Relaxed structures from a DFT study of gaseous SiMeF; name: fluoro(methyl)silicon

They can include metastable forms and fragments. An ion may have rearranged or come apart. Learned potentials proposed many of the starting structures.

The neutral form of SiMeF (1 C, 1 F, 3 H and 1 Si atoms, singlet), relaxed in ωB97X-D3(BJ):
6
pbc="F F F"
Si -0.129 -0.845 1.158
C -0.328 0.262 -0.356
H -1.376 0.449 -0.605
H 0.167 -0.199 -1.22
H 0.171 1.222 -0.178
F 1.495 -0.889 1.201

The cation of SiMeF (1 C, 1 F, 3 H and 1 Si atoms, charge +1, doublet), relaxed in ωB97X-D3(BJ):
6
pbc="F F F"
Si 1.026 -0.651 0.501
C -0.471 -0.025 -0.398
H -0.155 0.904 -0.89
H -1.214 0.192 0.38
H -0.839 -0.76 -1.114
F 1.653 0.34 1.52

The anion of SiMeF (1 C, 1 F, 3 H and 1 Si atoms, charge -1, doublet), relaxed in ωB97X-D3(BJ):
6
pbc="F F F"
Si -0.16 -0.884 1.193
C -0.316 0.274 -0.37
H -1.377 0.442 -0.599
H 0.154 -0.175 -1.256
H 0.153 1.252 -0.2
F 1.545 -0.909 1.231
